Relaxed structures: MoSn on amorphous Al2O3

The learned potential PET-MAD made the oxide and the electrode by melting and quenching. DFT then relaxed the atoms toward forces of 0.1 eV/Å.

A periodic stack of oxide and electrode (Al58Mo29O87Sn28), relaxed in r2SCAN:
202
Lattice="10.5 0 0 0 10.5 0 0 0 27.5409" pbc="T T T"
Al 10.032 3.397 0.274
O 1.949 6.096 0.466
O 6.857 6.126 0.563
Al 0.302 6.442 0.629
O 9.163 1.926 0.919
O 1.327 3.299 0.918
O 6.62 3.49 1.036
O 4.559 1.678 1.1
O 4.102 4.593 1.1
Al 7.365 1.846 1.18
O 9.925 5.008 1.223
O 2.411 9.581 1.262
Al 5.024 10.381 1.338
O 6.766 0.166 1.433
Al 10.02 0.427 1.434
O 5.579 8.462 1.502
Al 7.496 9.084 1.663
Al 5.021 3.244 1.802
Al 2.856 5.603 1.847
O 0.28 7.725 1.892
O 0.931 1.11 2.173
Al 7.023 6.068 2.337
Al 1.835 8.371 2.383
O 9.095 9.7 2.357
O 3.135 7.233 2.588
Al 2.473 0.364 2.715
Al 1.452 2.937 2.652
O 7.834 7.611 2.673
O 4.234 10.332 2.943
O 7.537 2.004 3.003
Al 9.629 4.796 2.957
Al 4.782 7.711 3.027
O 7.9 4.732 3.053
O 2.173 4.692 3.212
O 5.501 6.11 3.184
Al 9.502 7.972 3.197
O 2.788 2.018 3.393
O 10.408 3.327 3.483
O 5.387 3.474 3.49
O 1.665 9.548 3.734
O 9.893 6.263 3.778
Al 7.162 3.458 4.076
Al 8.028 1.019 4.393
Al 4.93 4.835 4.603
O 4.983 8.512 4.581
Al 5.005 10.291 4.579
O 9.782 0.636 4.664
O 6.631 0.194 4.87
O 10.012 8.373 4.908
Al 10.152 2.391 5.009
Al 2.394 5.163 5.032
Al 0.455 9.844 5.056
Al 2.916 2.233 5.151
O 8.393 2.661 5.203
O 3.846 6.201 5.157
O 3.563 3.826 5.399
O 6.498 4.593 5.394
Al 10.111 6.61 5.513
O 3.748 0.677 5.571
O 1.255 2.428 5.651
O 1.099 5.85 5.861
Al 4.594 7.544 6.079
Al 7.133 5.748 6.541
O 8.774 6.121 6.461
O 1.242 10.211 6.586
O 5.949 6.892 6.903
Al 2.98 10.199 6.907
O 3.643 8.649 6.98
Sn 10.323 1.205 7.835
Sn 5.169 4.039 8.823
Sn 10.447 7.298 9.031
Sn 7.246 0.51 9.087
Sn 3.999 1.265 9.076
Sn 8.021 3.606 9.324
Sn 2.597 8.823 9.991
Sn 1.298 2.033 10.155
Sn 9.834 9.989 10.312
Sn 4.154 6.291 10.396
Sn 8.254 6.64 10.837
Mo 6.006 2.059 11.131
Sn 1.048 5.618 11.229
Sn 5.598 9.507 11.255
Mo 6.413 4.673 11.597
Mo 3.308 0.72 11.791
Mo 7.923 0.778 12.058
Sn 4.081 3.346 12.526
Sn 9.091 3.356 12.45
Mo 5.828 7.014 12.505
Mo 1.37 3.093 12.696
Mo 0.074 0.843 12.793
Sn 1.968 9.074 12.986
Mo 2.879 6.302 13.27
Mo 5.438 0.784 13.527
Mo 7.438 9.362 13.6
Mo 8.002 5.711 13.7
Sn 9.752 7.901 13.801
Mo 6.7 3.164 13.882
Mo 4.559 8.531 14.124
Mo 0.114 5.179 14.185
Mo 2.691 1.197 14.272
Mo 5.085 5.302 14.318
Mo 8.21 1.148 14.854
Mo 2.626 4.12 14.858
Mo 0.271 2.527 15.027
Mo 0.318 10.281 15.049
Mo 6.734 7.471 15.219
Mo 1.566 7.156 15.272
Mo 4.896 2.444 15.46
Mo 8.643 3.743 15.642
Mo 3.99 6.881 16.048
Sn 6.041 10.193 16.125
Mo 9.098 6.47 16.196
Mo 8.672 9.103 16.197
Mo 6.569 5.104 16.354
Sn 2.807 9.656 16.366
Mo 2.232 2.139 16.603
Sn 0.851 4.769 17.059
Sn 9.96 1.179 17.482
Sn 4.051 4.287 17.474
Sn 7.046 2.429 17.678
Sn 0.339 8.364 17.734
Sn 6.98 7.512 18.035
Sn 4.435 0.979 18.264
Sn 8.641 4.945 18.461
Sn 3.111 7.87 18.731
O 2.768 3.601 20.365
O 3.712 8.507 20.851
O 6.803 9.919 21.029
Al 8.451 4.196 21.056
O 9.37 7.944 21.082
Al 1.869 2.397 21.226
O 8.36 2.385 21.164
Al 2.494 5.063 21.239
O 0.322 3.259 21.34
O 6.831 4.683 21.274
O 6.243 7.504 21.294
O 1.583 6.645 21.381
O 0.85 0.866 21.488
Al 7.784 8.423 21.456
Al 5.27 9.036 21.481
Al 7.255 1.053 21.693
O 4.007 5.772 21.825
Al 5.775 5.883 21.802
Al 9.855 1.771 21.993
Al 10.377 6.887 21.984
O 9.562 5.282 22.072
Al 2.886 7.705 22.243
O 5.821 1.602 22.395
O 8.764 0.378 22.548
O 2.914 1.624 22.596
Al 1.774 0.276 22.865
O 1.97 4.513 22.909
O 1.865 9.025 22.89
Al 0.213 4.175 22.984
O 4.811 9.302 23.125
O 7.727 8.394 23.262
Al 4.48 1.988 23.359
O 10.079 2.616 23.549
O 6.065 5.919 23.601
O 4.588 3.739 23.78
Al 3.384 5.137 23.771
O 0.139 7.258 23.786
O 3.262 6.982 23.869
Al 8.468 9.869 23.941
O 0.947 0.173 24.435
Al 6.173 4.316 24.392
Al 6.852 7.31 24.364
Al 0.901 8.81 24.425
O 7.48 3.144 24.492
O 7.022 0.045 24.639
O 10.181 4.774 24.65
Al 5.398 9.867 24.641
O 4.624 1.019 24.911
Al 9.372 3.211 25.105
Al 9.704 6.375 25.073
O 9.608 9.149 25.076
O 8.005 6.496 25.328
Al 7.351 1.585 25.375
O 9.056 1.36 25.513
O 3.012 5.269 25.538
O 5.863 8.301 25.49
Al 3.201 7.058 25.669
O 2.17 8.549 25.864
Al 0.2 0.834 25.953
O 5.822 4.59 26.112
O 0.4 2.733 26.26
O 3.656 3.002 26.584
O 1.929 0.858 26.742
Al 4.718 1.528 26.725
O 8.694 3.935 26.726
O 10.16 7.14 26.694
Al 4.169 4.826 26.821
Al 9.29 8.722 26.76
O 6.5 1.678 26.859
O 4.436 6.787 26.937
Al 2.023 2.597 27.002
Al 2.653 9.812 27.082
O 4.401 10.197 27.14
Al 7.152 4.582 27.272
Al 6.037 7.608 27.277
O 10.21 10.137 27.364
O 7.716 8.565 27.502

A periodic stack of oxide and electrode (Al58Mo29O87Sn28), relaxed in r2SCAN:
202
Lattice="10.5 0 0 0 10.5 0 0 0 27.6052" pbc="T T T"
O 2.949 4.108 0.135
Al 3.153 5.934 0.119
O 6.504 3.656 0.261
O 9.336 4.613 0.311
Al 0.62 0.557 0.432
O 6.812 6.137 0.419
Al 6.062 1.955 0.54
O 4.291 1.546 0.711
O 2.034 9.906 0.832
Al 3.851 10.283 0.872
Al 2.939 2.649 1.044
O 1.37 6.133 0.951
Al 1.44 7.972 1.037
Al 5.961 7.638 1.146
Al 7.756 4.83 1.192
O 10.077 8.294 1.276
Al 10.459 5.318 1.494
O 4.361 6.626 1.47
O 5.223 9.473 1.659
O 10.475 1.189 1.958
O 6.514 1.482 2.171
O 9.061 6.155 2.29
O 8.356 9.806 2.55
O 6.914 7.689 2.612
O 2.26 7.89 2.643
O 0.529 4.168 2.679
Al 8.769 8.022 2.708
Al 6.596 10.226 2.687
O 2.58 2.419 2.751
O 7.643 4.163 2.802
Al 0.788 2.447 2.937
Al 3.576 6.647 3.109
Al 9.505 0.475 3.413
Al 6.902 2.734 3.567
O 2.965 5.072 3.683
Al 8.356 5.537 3.894
Al 1.382 8.459 4.047
O 8.146 1.519 4.056
O 5.176 3.068 4.122
Al 3.348 3.272 4.232
O 10.484 9.53 4.184
O 0.16 1.636 4.324
Al 1.102 5.03 4.3
O 6.192 9.631 4.278
O 4.53 7.438 4.439
O 8.616 7.436 4.418
Al 6.401 7.709 4.4
O 6.694 5.893 4.664
O 9.781 4.917 4.767
O 1.15 6.825 4.753
O 2.579 9.399 4.915
O 1.7 3.515 5.133
O 7.303 3.379 5.458
O 3.686 1.887 5.62
Al 3.698 8.264 5.803
Al 8.224 1.798 5.879
Al 0.684 2.228 5.893
Al 5.374 2.575 5.934
Al 3.033 0.296 5.973
Al 10.407 9.915 6.045
Al 6.215 9.961 6.028
Al 6.706 4.93 6.147
O 8.929 0.219 6.211
Al 8.53 7.517 6.223
O 6.92 8.293 6.224
O 6.468 1.192 6.299
O 1.298 0.598 6.445
Al 9.638 4.649 6.543
O 4.469 9.751 6.455
O 9.667 2.854 6.589
Al 1.051 6.968 6.623
O 10.17 8.213 6.644
O 8.218 5.769 6.754
O 5.32 4.117 6.883
O 2.634 7.53 6.899
O 0.498 5.461 7.16
Mo 4.988 4.187 9.117
Sn 5.04 1.434 9.421
Sn 4.198 7.069 9.384
Sn 2.339 3.299 9.504
Sn 7.208 5.826 9.682
Sn 0.718 0.877 9.955
Sn 8.233 0.561 10.083
Sn 9.535 3.997 10.358
Sn 1.619 8.561 10.371
Sn 9.374 7.537 10.822
Mo 6.772 3.155 10.856
Sn 6.198 8.414 11.039
Sn 3.447 0.218 11.511
Mo 5.075 5.335 11.548
Mo 3.951 3.09 11.919
Mo 6.157 1.121 12.114
Sn 2.337 5.44 12.168
Mo 1.106 2.83 12.274
Mo 3.742 7.77 12.351
Mo 9.012 2.201 12.478
Mo 10.427 10.374 12.498
Mo 7.473 4.94 12.583
Mo 8.092 9.632 12.785
Mo 10.243 5.179 12.877
Mo 0.779 7.745 13.014
Mo 6.436 3.007 13.844
Mo 5.672 7.431 13.859
Sn 8.559 7.131 14.023
Mo 3.543 1.818 14.091
Mo 4.588 5.161 14.054
Sn 2.463 9.708 14.149
Sn 5.824 0.198 14.638
Mo 8.468 0.777 14.589
Mo 9.264 3.652 14.552
Mo 1.976 4.028 14.605
Sn 0.654 1.52 14.802
Mo 2.76 7.037 14.867
Mo 10.261 9.164 14.96
Mo 0.369 5.968 15.352
Mo 7.16 5.203 15.544
Mo 7.129 8.636 15.942
Mo 4.446 8.923 16.143
Sn 4.519 3.433 16.221
Sn 7.413 2.462 16.61
Mo 5.135 6.366 16.584
Sn 3.176 0.699 17.151
Sn 1.348 8.684 17.157
Sn 9.06 0.006 17.43
Sn 9.409 4.513 17.381
Sn 2.364 5.437 17.389
Sn 9.186 7.389 17.543
Sn 1.157 2.8 17.704
Mo 3.748 7.733 18.161
Mo 6.457 7.742 18.25
Sn 5.837 10.332 18.378
Sn 6.769 5.006 18.538
Sn 5.002 2.53 19.12
O 3.403 8.248 20.135
O 0.654 2.454 20.641
O 6.758 7.555 20.621
Al 4.987 7.648 20.836
O 2.082 5.145 21.004
O 6.269 2.91 21.127
O 1.006 9.784 21.054
Al 0.306 0.913 21.293
O 4.823 5.823 21.254
O 9.858 7.27 21.358
Al 6.192 4.645 21.473
Al 2.623 9.094 21.528
O 9.228 0.175 21.566
Al 0.879 6.343 21.582
Al 1.266 3.662 21.666
Al 8.026 7.078 21.708
Al 9.924 9.056 21.963
Al 3.591 4.856 22.106
O 4.561 8.793 22.184
O 1.972 7.55 22.269
O 7.537 5.478 22.433
O 2.754 3.256 22.526
O 7.045 0.571 22.626
Al 6.171 2.106 22.697
O 0.366 4.937 22.703
O 8.225 8.425 22.834
O 2.663 10.318 22.99
Al 8.761 1.237 23.061
O 0.129 1.436 23.117
O 5.211 4.028 23.054
O 7.799 2.8 23.445
O 4.755 1.233 23.508
O 0.157 9.28 23.569
Al 7.343 9.693 23.637
Al 4.379 9.85 23.574
O 3.45 5.72 23.708
Al 3.376 2.255 23.843
Al 2.624 7.224 23.851
Al 1.224 0.258 24.041
Al 7.72 4.495 23.959
Al 0.333 5.276 24.416
O 8.492 0.187 24.633
O 3.51 8.489 24.634
Al 4.642 4.797 24.692
O 1.056 6.871 24.682
O 5.938 9.494 24.68
O 2.083 1.625 24.892
O 9.151 4.973 24.911
Al 0.157 8.403 25.067
O 3.724 3.373 25.214
O 6.436 4.817 25.179
O 0.891 4.183 25.724
O 1.316 9.675 25.688
Al 2.196 3.01 26.127
O 9.412 7.932 26.105
Al 8.484 0.918 26.224
Al 2.865 8.979 26.174
O 9.156 2.43 26.256
Al 9.694 3.988 26.316
O 4.438 5.714 26.392
Al 6.027 9.763 26.425
O 4.291 9.809 26.821
O 6.761 0.86 26.878
Al 6.006 5.089 26.869
O 2.571 7.638 27.23
O 9.555 10.457 27.301
O 7.049 8.709 27.489
Al 8.942 8.771 27.503
O 1.64 1.972 27.57

A periodic stack of oxide and electrode (Al58Mo29O87Sn28), relaxed in r2SCAN:
202
Lattice="10.5 0 0 0 10.5 0 0 0 28.0013" pbc="T T T"
O 4.426 5.116 0.106
O 5.072 2.174 0.161
O 0.143 7.183 0.316
O 6.377 10.174 0.345
O 7.247 3.894 0.37
Al 6.276 8.455 0.459
Al 5.56 3.846 0.607
O 0.825 1.475 0.751
O 7.964 7.962 0.923
Al 1.039 3.238 0.965
Al 2.929 5.083 1.088
Al 6.146 1.101 1.223
O 4.808 8.127 1.327
O 0.907 9.386 1.331
Al 8.377 3.405 1.575
O 2.647 3.452 1.794
O 7.795 1.677 1.896
O 10.117 3.774 1.853
O 2.127 6.361 2.002
Al 0.759 7.653 2.043
Al 1.17 0.413 2.172
O 5.23 3.848 2.396
O 5.125 1.23 2.689
O 9.702 6.826 2.736
O 6.544 6.667 2.754
Al 8.091 7.62 2.757
O 2.703 0.846 2.877
Al 3.764 2.584 2.88
O 8.071 4.461 2.944
Al 4.982 7.521 2.918
Al 8.497 0.576 3.089
O 10.27 0.604 3.219
Al 6.396 4.943 3.205
O 7.918 9.408 3.189
Al 9.764 5.123 3.417
Al 4.147 0.061 3.585
O 4.165 6.138 3.664
Al 2.349 6.308 3.826
O 1.446 7.942 3.791
O 4.737 8.941 3.995
O 0.931 5.194 4.155
O 3.192 3.084 4.543
O 7.956 7.461 4.755
O 8.353 0.895 4.859
O 6.379 4.899 4.95
Al 10.313 0.568 5.036
Al 8.02 9.195 5.017
O 4.157 0.697 5.203
O 9.156 5.028 5.228
Al 0.733 8.551 5.339
O 0.165 2.269 5.363
O 9.699 9.423 5.405
O 1.439 10.236 5.464
Al 4.519 5.726 5.566
O 2.757 6.027 5.624
Al 1.756 2.981 5.729
Al 7.646 6.031 5.685
Al 5.164 8.866 5.819
Al 4.263 2.466 5.947
Al 1.05 5.757 5.971
O 5.44 7.158 6.012
O 6.692 9.824 6.014
Al 9.652 3.579 6.162
Al 2.871 0.198 6.351
Al 7.364 1.135 6.396
O 5.917 2.119 6.383
O 0.497 7.28 6.444
O 4.666 4.188 6.531
Al 6.513 3.828 6.594
O 8.158 2.857 6.662
O 0.812 4.182 6.694
O 2.733 1.941 6.801
O 3.76 9.263 6.852
O 7.26 5.335 7.262
Sn 4.003 8.179 8.81
Sn 0.368 0.371 8.906
Sn 6.284 6.151 9.087
Sn 7.784 0.693 9.405
Sn 8.331 8.179 9.427
Sn 9.697 5.519 9.545
Sn 2.319 5.97 9.987
Sn 4.922 0.206 10.145
Sn 10.162 2.803 10.248
Sn 2.905 2.445 10.268
Sn 6.873 3.629 10.5
Sn 1.895 9.178 10.636
Mo 9.571 9.668 11.385
Mo 0.099 7.088 11.681
Sn 5.19 7.895 11.662
Mo 7.714 6.67 11.934
Mo 1.043 1.122 12.133
Mo 1.39 4.33 12.103
Mo 7.165 9.813 12.147
Mo 8.379 1.794 12.314
Mo 9.155 4.505 12.332
Sn 4.171 4.657 12.407
Mo 3.545 10.193 12.774
Mo 2.902 7.163 12.997
Mo 6.727 4.147 13.311
Mo 0.986 8.868 13.278
Sn 5.826 1.371 13.377
Mo 3.052 2.261 13.361
Mo 8.547 8.126 13.727
Mo 9.6 0.327 13.871
Mo 0.368 2.995 13.929
Mo 0.467 6.19 13.978
Mo 5.899 6.445 14.043
Mo 5.384 8.99 14.347
Mo 8.634 5.514 14.584
Mo 1.662 0.379 14.815
Mo 8.203 2.657 14.924
Mo 4.72 3.313 15.046
Mo 3.012 8.357 15.224
Sn 2.854 5.377 15.3
Mo 7.475 10.373 15.331
Mo 4.18 0.665 15.534
Mo 7.273 7.683 15.93
Sn 10.391 8.732 15.863
Mo 2.213 2.588 15.956
Mo 9.928 1.269 16.227
Sn 10.329 4.179 16.466
Sn 6.77 4.749 16.516
Sn 6.484 1.859 17.386
Sn 4.829 6.633 17.546
Sn 5.407 9.496 17.467
Sn 2.255 10.429 17.627
Sn 1.853 7.208 17.726
Sn 9.256 6.62 17.811
Sn 4.03 3.477 18.017
Sn 8.562 9.789 17.984
Sn 0.795 2.43 18.581
O 3.766 7.42 20.96
O 5.628 9.987 21.12
O 9.429 2.712 21.184
O 2.176 4.723 21.168
Al 2.51 6.363 21.443
O 0.856 7.249 21.531
O 6.506 2.517 21.738
Al 4.458 8.842 21.675
O 1.386 1.903 21.833
Al 8.088 3.471 21.8
O 8.229 5.346 21.787
O 2.877 9.799 21.814
Al 6.561 0.636 21.98
O 0.09 10.166 22
Al 9.597 6.606 22.058
Al 1.327 8.933 22.055
Al 10.154 1.483 22.155
O 3.752 2.394 22.214
Al 2.201 3.411 22.208
O 8.275 0.539 22.348
O 8.677 8.006 22.333
Al 2.718 0.918 22.454
Al 5.196 3.263 22.662
O 5.364 5.056 22.732
Al 9.092 9.575 22.807
Al 7.09 5.36 23.191
O 2.835 6.347 23.278
O 4.886 8.278 23.391
O 5.822 0.413 23.612
O 7.792 3.74 23.619
O 10.209 6.06 23.644
Al 4.596 6.488 23.779
O 1.293 8.545 23.805
O 10.255 2.177 23.903
O 2.211 3.56 24.044
O 2.118 0.633 24.111
Al 1.335 6.81 24.066
O 6.612 6.477 24.404
O 5.151 3.023 24.482
O 9.585 9.84 24.511
Al 8.874 2.865 24.779
Al 5.285 9.491 24.788
Al 6.045 1.55 24.936
Al 1.406 2.101 24.933
Al 0.878 9.952 24.899
Al 3.635 3.81 25.141
O 7.793 1.505 25.434
O 4.192 5.529 25.381
Al 9.784 5.732 25.373
O 7.047 9.176 25.424
O 0.967 6.229 25.702
Al 7.173 7.428 25.731
O 9.429 4.129 25.806
Al 8.454 10.304 25.788
O 4.984 0.542 25.888
O 4.265 8.433 25.89
O 0.596 0.985 26.071
O 2.957 2.57 26.221
O 8.833 7.054 26.208
O 1.31 9.086 26.413
Al 4.467 6.548 26.874
Al 2.967 8.876 26.986
Al 3.91 1.296 27.061
O 6.127 7.178 27.127
O 9.375 9.779 27.247
Al 1.321 6.333 27.381
O 2.884 7.131 27.508
Al 0.777 10.484 27.564
O 2.915 0.004 27.689
Al 9.253 8.055 27.723
O 1.554 4.679 27.964

A periodic stack of oxide and electrode (Al58Mo29O87Sn28), relaxed in r2SCAN:
202
Lattice="10.5 0 0 0 10.5 0 0 0 28.8564" pbc="T T T"
O 7.985 9.698 0.062
Al 3.728 1.455 0.244
O 4.609 3.014 0.267
Al 9.25 5.428 0.385
Al 2.055 5.641 0.408
O 5.688 7.712 0.357
O 5.068 0.122 0.539
O 8.646 3.72 0.623
Al 4.431 8.983 0.638
Al 6.303 3.351 0.706
Al 9.805 9.715 0.746
Al 6.787 0.129 0.943
O 7.154 1.825 0.919
O 0.404 5.182 0.878
O 1.188 9.705 0.948
O 9.848 0.95 1.011
O 8.22 6.587 1.007
O 2.238 7.258 1.107
Al 1.226 0.952 1.495
O 5.822 4.963 1.546
Al 6.619 6.619 1.514
Al 8.883 2.252 1.727
O 2.578 4.678 1.927
O 3.046 1.427 2.045
O 9.457 8.878 2.239
O 3.97 9.03 2.342
O 0.326 2.664 2.442
Al 0.867 4.36 2.447
Al 4.247 4.856 2.459
O 6.769 9.852 2.6
Al 2.881 7.669 2.715
O 4.2 6.49 3.154
O 6.875 7.271 3.183
O 0.865 0.252 3.283
O 8.074 2.218 3.261
Al 8.013 8.695 3.259
Al 3.686 2.087 3.533
Al 0.213 9.125 3.484
Al 5.157 9.792 3.512
O 4.592 3.651 3.682
O 1.562 7.998 3.845
O 5.108 1.036 3.891
O 0.152 4.964 3.859
Al 0.685 1.826 4.008
Al 6.875 1.572 4.328
Al 5.488 7.046 4.333
O 2.22 2.641 4.459
O 9.272 8.739 4.576
O 5.084 8.635 4.764
O 7.521 0.26 5.252
O 10.216 1.501 5.381
Al 5.2 3.998 5.409
O 5.882 5.673 5.383
O 2.417 5.801 5.438
O 6.548 2.859 5.537
Al 10.237 5.136 5.514
Al 1.648 7.339 5.605
Al 2.385 4.084 5.741
O 8.591 4.72 5.984
O 10.472 6.814 6.062
Al 8.917 0.525 6.175
Al 9.257 8.105 6.248
O 3.885 3.626 6.404
O 0.722 3.893 6.446
O 1.806 8.779 6.533
Al 7.246 5.814 6.589
Al 7.745 3.329 6.747
O 7.774 7.406 6.705
Al 0.129 2.312 6.957
O 9.725 9.663 7.028
O 8.817 2.042 7.262
Al 1.004 9.907 7.543
O 1.147 1.13 7.627
O 6.814 4.487 7.71
Sn 2.973 2.22 9.819
Sn 9.426 3.541 10.015
Sn 6.404 4.181 9.962
Sn 4.854 8.26 10.115
Sn 1.688 9.453 10.236
Sn 8.19 10.246 10.331
Sn 3.612 5.023 10.651
Sn 0.115 6.095 10.683
Sn 5.432 0.796 10.778
Sn 7.425 6.87 10.768
Sn 0.223 1.241 11.176
Mo 2.371 7.282 11.712
Mo 9.673 8.431 11.976
Mo 7.63 2.125 12.124
Mo 3.906 9.518 12.587
Sn 3.191 1.855 12.839
Mo 4.961 6.719 12.768
Mo 6.837 8.926 12.765
Sn 9.052 4.449 12.887
Mo 8.845 0.257 13.226
Sn 5.886 4.051 13.18
Mo 1.038 9.573 13.189
Sn 2.338 4.715 13.623
Mo 0.123 6.684 13.721
Mo 5.836 1.148 13.824
Mo 7.493 6.813 13.824
Mo 0.49 1.944 13.859
Mo 2.821 7.59 14.131
Mo 9.219 8.572 14.785
Mo 5.284 8.724 14.765
Mo 8.463 2.394 14.861
Mo 2.853 10.478 14.965
Mo 4.782 5.844 15.078
Mo 4.409 2.951 15.39
Mo 10.361 4.332 15.37
Mo 7.432 10.42 15.548
Mo 10.437 0.496 15.667
Mo 1.067 8.443 15.883
Sn 7.312 4.76 15.963
Mo 1.908 5.869 16.169
Mo 7.07 7.717 16.307
Sn 1.855 2.527 16.363
Mo 9.581 6.484 16.504
Mo 6.358 2.152 16.619
Mo 3.46 8.021 16.744
Mo 4.718 10.447 16.651
Sn 8.971 1.899 17.71
Sn 9.291 9.114 17.702
Sn 3.898 5.004 17.86
Sn 1.79 10.43 17.975
Sn 0.376 4.423 18.294
Sn 4.106 2.146 18.443
Sn 1.226 7.239 18.643
Sn 6.827 10.35 18.577
Sn 5.553 7.119 18.719
Sn 7.947 5.528 18.754
Sn 4.082 9.496 19.559
O 9.001 5.842 20.82
Al 9.87 4.501 21.582
O 0.37 8.418 21.635
O 0.243 2.955 21.689
Al 9.845 7.072 21.745
O 8.893 0.543 21.973
O 2.383 1.278 22.331
O 0.469 5.669 22.331
O 3.077 4.319 22.419
Al 9.406 2.054 22.531
Al 1.893 2.908 22.475
O 8.484 3.693 22.515
O 6.257 5.805 22.458
O 8.455 7.948 22.657
Al 4.649 5.067 22.867
Al 8.919 9.692 23.034
Al 1.202 8.661 23.102
O 2.841 9.252 23.213
O 3.729 6.501 23.329
Al 7.235 4.579 23.369
Al 2.007 5.631 23.387
Al 7.019 7.182 23.364
Al 3.231 0.507 23.604
O 5.693 3.79 23.817
O 1.328 3.621 24.038
O 5.817 8.282 23.998
O 10.491 9.635 23.977
O 1.343 7.184 24.119
Al 3.991 8.13 24.07
O 9.563 1.969 24.297
O 7.759 10.141 24.328
O 3.569 2.092 24.452
O 7.735 5.91 24.51
O 4.382 10.218 24.775
Al 6.136 9.897 25.021
Al 5.185 2.532 25.071
Al 10.403 3.27 25.314
Al 8.341 1.151 25.44
O 6.498 1.409 25.439
Al 2.646 3.46 25.363
O 10.191 5.101 25.445
O 2.453 5.339 25.45
Al 0.873 6.453 25.714
Al 0.008 9.408 25.718
O 3.505 7.977 25.769
O 9.987 7.659 25.854
Al 8.78 6.271 25.991
O 4.289 3.548 26.213
O 1.338 2.611 26.282
O 1.481 10.087 26.409
O 9.11 10.267 26.436
O 8.912 2.649 26.463
Al 3.822 9.639 26.586
Al 3.309 6.425 26.713
O 5.67 9.22 26.697
O 5.106 6.143 26.943
O 7.676 7.527 26.868
Al 1.883 1.162 27.137
O 3.639 0.84 27.256
O 1.61 6.895 27.392
Al 5.999 7.587 27.37
O 8.888 5.299 27.517
Al 8.626 8.882 27.488
Al 8.252 3.668 27.67
Al 4.787 4.357 27.676
O 6.538 3.916 27.873
O 3.26 5.165 28.13
O 3.292 8.849 28.186
O 10.193 8.567 28.274
Al 1.543 8.398 28.593
O 1.881 1.627 28.814
